Relaxed structures: Fm-3m LiCl(100) on I4/mmm Na4OI2(001)

8 cells of LiCl(100) on 5 of Na4OI2(001), with [010] along [2-10]; the film is strained by +1.2% and +1.2% in the plane and −0.6% along its normal. The learned potential PET-MAD placed the film on the substrate, for up to three pairs of terminations. DFT then relaxed up to 6 Å on each side of the interface, with the rest of the substrate held and the rest of the film rigid, and the same atoms of each slab alone.

The interface (64 Cl, 30 I, 64 Li, 60 Na and 15 O atoms), relaxed in r2SCAN+rVV10:
233
Lattice="4.6013 9.2026 0 -9.2026 4.6013 0 0 0 56" pbc="T T F"
I -2.303 2.3 7.209
I -6.904 6.901 7.209
I -2.303 6.901 7.209
I 2.298 6.901 7.209
I -2.303 11.502 7.209
Na -9.201 4.6 7.406
Na -4.6 4.6 7.406
Na 0.001 4.6 7.406
Na -4.6 9.201 7.406
Na 0.001 9.201 7.406
Na -0.006 2.302 9.636
O -9.199 4.604 9.64
Na -6.895 4.606 9.632
O -4.597 4.604 9.64
Na -2.294 4.606 9.632
O 0.004 4.604 9.64
Na -4.607 6.904 9.636
Na -0.006 6.904 9.636
Na -6.895 9.208 9.632
O -4.597 9.205 9.64
Na -2.294 9.208 9.632
O 0.004 9.205 9.64
Na 2.307 9.208 9.632
Na -4.607 11.505 9.636
Na -0.006 11.505 9.636
Na 0 0 11.886
Na -4.601 4.601 11.886
Na 0 4.601 11.886
Na -4.601 9.203 11.886
Na 0 9.203 11.886
I -2.301 2.301 12.034
I -6.902 6.902 12.034
I -2.301 6.902 12.034
I 2.301 6.902 12.034
I -2.301 11.503 12.034
I 0 0 15.103
I -4.601 4.601 15.103
I 0 4.601 15.103
I -4.601 9.203 15.103
I 0 9.203 15.103
Na -2.301 2.301 15.251
Na -6.902 6.902 15.251
Na -2.301 6.902 15.251
Na 2.301 6.902 15.251
Na -2.301 11.503 15.251
Na -4.601 2.301 17.506
O -2.301 2.301 17.506
Na 0 2.301 17.506
Na -6.902 4.601 17.506
Na -2.301 4.601 17.506
Na 2.301 4.601 17.506
O -6.902 6.902 17.506
Na -4.601 6.902 17.506
O -2.301 6.902 17.506
Na 0 6.902 17.506
O 2.301 6.902 17.506
Na -2.301 9.203 17.506
Na 2.301 9.203 17.506
Na -4.601 11.503 17.506
O -2.301 11.503 17.506
Na -2.301 2.301 19.762
Na -6.902 6.902 19.762
Na -2.301 6.902 19.762
Na 2.301 6.902 19.762
Na -2.301 11.503 19.762
I 0 0 19.91
I -4.601 4.601 19.91
I 0 4.601 19.91
I -4.601 9.203 19.91
I 0 9.203 19.91
I -2.301 2.301 22.979
I -6.902 6.902 22.979
I -2.301 6.902 22.979
I 2.301 6.902 22.979
I -2.301 11.503 22.979
Na 0 0 23.127
Na -4.601 4.601 23.127
Na 0 4.601 23.127
Na -4.601 9.203 23.127
Na 0 9.203 23.127
O -0.002 0.002 25.377
Na -4.601 2.302 25.394
Na -0.002 2.306 25.374
Na -6.908 4.605 25.374
O -4.614 4.598 25.386
Na -2.311 4.612 25.388
O -0.001 4.609 25.367
Na -4.606 6.894 25.375
Na 0.006 6.913 25.379
Na -6.9 9.203 25.369
O -4.597 9.195 25.37
Na -2.289 9.195 25.389
O 0.01 9.209 25.389
Na 2.302 9.203 25.377
Na -4.602 11.499 25.379
Na -0.014 4.632 27.6
Na -4.575 9.172 27.608
Na 4.593 9.204 27.624
Na -4.648 4.584 27.655
I -6.944 6.882 27.723
I 2.348 6.923 27.734
Na 0.037 9.225 27.668
I -2.329 2.366 27.803
I -2.286 6.903 27.752
I -2.296 11.446 27.812
Cl -5.273 4.089 30.909
Cl 0.401 9.66 30.851
Li -2.93 2.808 31.039
Li -1.939 10.94 31.009
Cl -0.636 1.662 31.107
Cl -1.815 5.103 31.106
Cl -3.099 8.638 31.077
Cl -4.236 12.076 31.086
Cl 1.534 6.23 31.232
Li -0.768 7.401 31.212
Li 2.679 8.515 31.219
Li -7.555 5.222 31.256
Li -4.147 6.346 31.256
Cl -6.445 7.502 31.27
Li 0.464 3.947 31.378
Li -5.375 9.792 31.36
Li -0.729 1.667 33.617
Cl -3.041 2.811 33.574
Li -5.29 3.981 33.58
Li -1.877 5.116 33.617
Cl -0.746 7.474 33.647
Li -3.016 8.633 33.608
Cl 2.699 8.611 33.649
Li 0.404 9.754 33.588
Cl -1.846 10.919 33.562
Li -4.159 12.066 33.608
Cl 0.408 3.973 33.736
Cl -7.593 5.12 33.667
Cl -4.144 6.276 33.667
Li 1.55 6.302 33.676
Li -6.449 7.444 33.694
Cl -5.302 9.776 33.726
Cl -0.72 1.693 36.175
Li -3.02 2.843 36.175
Cl -5.321 3.993 36.175
Li 0.431 3.993 36.175
Li -7.622 5.144 36.175
Cl -1.87 5.144 36.175
Li -4.171 6.294 36.175
Cl 1.581 6.294 36.175
Cl -6.471 7.444 36.175
Li -0.719 7.444 36.175
Cl -3.02 8.595 36.175
Li 2.732 8.595 36.175
Li -5.321 9.745 36.175
Cl 0.431 9.745 36.175
Li -1.87 10.895 36.175
Cl -4.171 12.046 36.175
Li -0.72 1.693 38.701
Cl -3.02 2.843 38.701
Li -5.321 3.993 38.701
Cl 0.431 3.993 38.701
Cl -7.622 5.144 38.701
Li -1.87 5.144 38.701
Cl -4.171 6.294 38.701
Li 1.581 6.294 38.701
Li -6.471 7.444 38.701
Cl -0.719 7.444 38.701
Li -3.02 8.595 38.701
Cl 2.732 8.595 38.701
Cl -5.321 9.745 38.701
Li 0.431 9.745 38.701
Cl -1.87 10.895 38.701
Li -4.171 12.046 38.701
Cl -0.72 1.693 41.228
Li -3.02 2.843 41.228
Cl -5.321 3.993 41.228
Li 0.431 3.993 41.228
Li -7.622 5.144 41.228
Cl -1.87 5.144 41.228
Li -4.171 6.294 41.228
Cl 1.581 6.294 41.228
Cl -6.471 7.444 41.228
Li -0.719 7.444 41.228
Cl -3.02 8.595 41.228
Li 2.732 8.595 41.228
Li -5.321 9.745 41.228
Cl 0.431 9.745 41.228
Li -1.87 10.895 41.228
Cl -4.171 12.046 41.228
Li -0.72 1.693 43.755
Cl -3.02 2.843 43.755
Li -5.321 3.993 43.755
Cl 0.431 3.993 43.755
Cl -7.622 5.144 43.755
Li -1.87 5.144 43.755
Cl -4.171 6.294 43.755
Li 1.581 6.294 43.755
Li -6.471 7.444 43.755
Cl -0.719 7.444 43.755
Li -3.02 8.595 43.755
Cl 2.732 8.595 43.755
Cl -5.321 9.745 43.755
Li 0.431 9.745 43.755
Cl -1.87 10.895 43.755
Li -4.171 12.046 43.755
Cl -0.721 1.69 46.253
Li -3.009 2.849 46.317
Cl -5.322 3.991 46.253
Li 0.442 3.999 46.317
Li -7.61 5.149 46.317
Cl -1.871 5.141 46.253
Li -4.159 6.3 46.317
Cl 1.58 6.291 46.253
Cl -6.472 7.442 46.253
Li -0.708 7.45 46.317
Cl -3.021 8.592 46.253
Li 2.743 8.6 46.317
Cl 0.43 9.742 46.253
Li -5.31 9.75 46.317
Li -1.859 10.901 46.317
Cl -4.171 12.043 46.253
Li -0.715 1.694 48.668
Li -5.316 3.995 48.668
Li -1.866 5.145 48.668
Li 1.585 6.295 48.668
Li -6.467 7.446 48.668
Li -3.016 8.596 48.668
Li 0.435 9.746 48.668
Li -4.166 12.047 48.668
Cl -3.018 2.841 48.842
Cl 0.433 3.991 48.842
Cl -7.619 5.141 48.842
Cl -4.168 6.292 48.842
Cl -0.717 7.442 48.842
Cl 2.734 8.592 48.842
Cl -5.318 9.743 48.842
Cl -1.867 10.893 48.842

The strained slab of Fm-3m LiCl(100) alone (64 Cl and 64 Li atoms), relaxed in r2SCAN+rVV10:
128
Lattice="4.6013 9.2026 0 -9.2026 4.6013 0 0 0 32" pbc="T T F"
Cl -0.718 1.691 7.124
Cl -5.321 3.994 7.128
Cl -1.871 5.14 7.124
Cl 1.584 6.289 7.122
Cl -6.471 7.441 7.122
Cl -3.019 8.591 7.123
Cl 0.432 9.737 7.129
Cl -4.172 12.042 7.124
Li -3.005 2.847 7.306
Li 0.438 3.994 7.309
Li -7.606 5.157 7.306
Li -4.168 6.3 7.305
Li -0.713 7.446 7.304
Li 2.738 8.584 7.305
Li -5.33 9.748 7.307
Li -1.869 10.893 7.304
Li -0.718 1.686 9.638
Li -5.313 3.988 9.641
Li -1.873 5.144 9.64
Li 1.577 6.297 9.646
Li -6.468 7.441 9.645
Li -3.018 8.599 9.638
Li 0.43 9.746 9.641
Li -4.168 12.047 9.636
Cl -3.02 2.842 9.711
Cl 0.433 3.993 9.712
Cl -7.621 5.143 9.711
Cl -4.171 6.292 9.711
Cl -0.717 7.442 9.711
Cl 2.732 8.593 9.712
Cl -5.32 9.742 9.712
Cl -1.869 10.893 9.71
Cl -0.719 1.693 12.211
Li -3.02 2.843 12.211
Cl -5.32 3.994 12.211
Li 0.431 3.994 12.211
Li -7.621 5.144 12.211
Cl -1.869 5.144 12.211
Li -4.17 6.294 12.211
Cl 1.582 6.294 12.211
Cl -6.471 7.445 12.211
Li -0.719 7.445 12.211
Cl -3.02 8.595 12.211
Li 2.732 8.595 12.211
Li -5.32 9.745 12.211
Cl 0.431 9.745 12.211
Li -1.869 10.896 12.211
Cl -4.17 12.046 12.211
Li -0.719 1.693 14.738
Cl -3.02 2.843 14.738
Li -5.32 3.994 14.738
Cl 0.431 3.994 14.738
Cl -7.621 5.144 14.738
Li -1.869 5.144 14.738
Cl -4.17 6.294 14.738
Li 1.582 6.294 14.738
Li -6.471 7.445 14.738
Cl -0.719 7.445 14.738
Li -3.02 8.595 14.738
Cl 2.732 8.595 14.738
Cl -5.32 9.745 14.738
Li 0.431 9.745 14.738
Cl -1.869 10.896 14.738
Li -4.17 12.046 14.738
Cl -0.719 1.693 17.264
Li -3.02 2.843 17.264
Cl -5.32 3.994 17.264
Li 0.431 3.994 17.264
Li -7.621 5.144 17.264
Cl -1.869 5.144 17.264
Li -4.17 6.294 17.264
Cl 1.582 6.294 17.264
Cl -6.471 7.445 17.264
Li -0.719 7.445 17.264
Cl -3.02 8.595 17.264
Li 2.732 8.595 17.264
Li -5.32 9.745 17.264
Cl 0.431 9.745 17.264
Li -1.869 10.896 17.264
Cl -4.17 12.046 17.264
Li -0.719 1.693 19.791
Cl -3.02 2.843 19.791
Li -5.32 3.994 19.791
Cl 0.431 3.994 19.791
Cl -7.621 5.144 19.791
Li -1.869 5.144 19.791
Cl -4.17 6.294 19.791
Li 1.582 6.294 19.791
Li -6.471 7.445 19.791
Cl -0.719 7.445 19.791
Li -3.02 8.595 19.791
Cl 2.732 8.595 19.791
Cl -5.32 9.745 19.791
Li 0.431 9.745 19.791
Cl -1.869 10.896 19.791
Li -4.17 12.046 19.791
Cl -0.72 1.69 22.29
Cl -5.321 3.991 22.29
Cl -1.87 5.141 22.29
Cl 1.581 6.292 22.29
Cl -6.471 7.442 22.29
Cl -3.021 8.592 22.29
Cl 0.43 9.743 22.29
Cl -4.171 12.043 22.29
Li -3.008 2.849 22.354
Li 0.443 3.999 22.354
Li -7.61 5.149 22.354
Li -4.159 6.3 22.354
Li -0.708 7.45 22.354
Li 2.743 8.601 22.354
Li -5.309 9.751 22.354
Li -1.858 10.901 22.354
Li -0.715 1.694 24.704
Li -5.316 3.995 24.704
Li -1.865 5.145 24.704
Li 1.586 6.296 24.704
Li -6.466 7.446 24.704
Li -3.015 8.596 24.704
Li 0.436 9.747 24.704
Li -4.166 12.047 24.704
Cl -3.017 2.841 24.878
Cl 0.434 3.991 24.878
Cl -7.618 5.142 24.878
Cl -4.167 6.292 24.878
Cl -0.716 7.442 24.878
Cl 2.735 8.593 24.878
Cl -5.318 9.743 24.878
Cl -1.867 10.894 24.878
